Relaxed point defects in BiAlB2O6 (C2)

Each is one defect in a periodic cell, named by the atoms that it adds and removes. Nearby atoms may have rearranged, and its site needn't be the most stable one. Unless it was free, the lattice is the bulk crystal's, which may come from another functional.

One interstitial Li atom (Al8B16Bi8LiO48, net moment 1 μB), relaxed in r2SCAN with the lattice free:
81
Lattice="-5.7863 5.4653 -6.6008 -5.7851 -5.4138 -6.551 2.3559 -0.0799 19.9997" pbc="T T T"
Al -8.685 1.521 -9.867
O -10.006 0.541 -9.342
O -8.338 2.544 -8.455
O -7.123 -1.294 -7.284
Bi -5.791 0.191 -6.583
O -8.156 1.55 -5.692
B -4.447 -2.102 -4.745
O -7.033 -0.15 -4.599
B -8.119 0.735 -4.589
B -4.496 3.134 -4.647
O -5.432 -2.298 -3.867
O -8.99 0.67 -3.569
O -5.357 3.146 -3.622
Al -6.697 -1.29 -3.286
Al -2.846 1.347 -3.21
O -8.042 -2.25 -2.82
O -4.103 0.306 -2.655
O -6.214 -0.368 -1.85
O -2.493 2.461 -1.88
B -5.098 -4.799 -1.736
B -5.076 0.442 -1.741
O -1.303 -1.284 -0.777
O -5.02 -4.013 -0.613
O -5.072 1.256 -0.639
Bi -7.566 0.012 0.029
Bi -3.723 -2.503 0.125
Bi -3.735 2.741 0.073
O -6.213 -1.391 0.83
O -2.303 1.36 0.755
O -6.22 3.988 0.813
B -2.341 0.482 1.808
B -6.185 -2.19 1.948
O -8.724 -0.268 2.024
O -1.194 -0.294 1.971
O -5.056 2.378 2.022
B -6.171 3.215 1.956
O -5.006 -2.931 2.077
O -3.39 0.263 2.619
O -7.169 -2.39 2.838
Al -4.636 1.238 3.312
Al -0.864 -1.257 3.422
Al -4.579 -3.868 3.527
O -5.9 0.23 3.915
O -2.2 -2.148 4.054
O -8.006 -0.416 4.802
O -0.46 -0.188 4.79
O -4.054 2.058 4.772
B -3.107 3.063 4.765
O -4.306 -2.748 4.894
B -3.193 -1.901 4.918
B -6.727 0.142 4.995
O -3.216 -0.901 5.881
O -3.113 3.892 5.882
Li -4.562 0.572 5.997
O -6.423 0.45 6.265
Bi -9.014 -0.012 6.843
Bi -1.577 0.18 6.814
Bi -5.583 -2.606 6.935
Bi -5.318 3.21 7.087
O -4.183 -4.112 7.518
O -4.041 1.503 7.614
B -4.066 -4.9 8.629
O -2.952 -0.246 8.698
B -4.047 0.632 8.678
O -1.295 -2.308 9.533
O -4.993 0.481 9.617
Al -2.661 4.048 9.94
Al -2.584 -1.304 10.076
O -4.007 3.125 10.494
O -3.927 -2.245 10.603
O -0.074 0.497 10.591
O -2.15 -0.275 11.45
B -1.04 0.573 11.518
B -4.843 3.284 11.535
B -4.816 -2.173 11.602
O -1.072 1.386 12.625
O -2.045 -1.283 14.216
O -2.21 3.732 14.162
O -0.958 -2.999 15.337
O -1.014 2.227 15.4
O 0.891 0.413 16.232
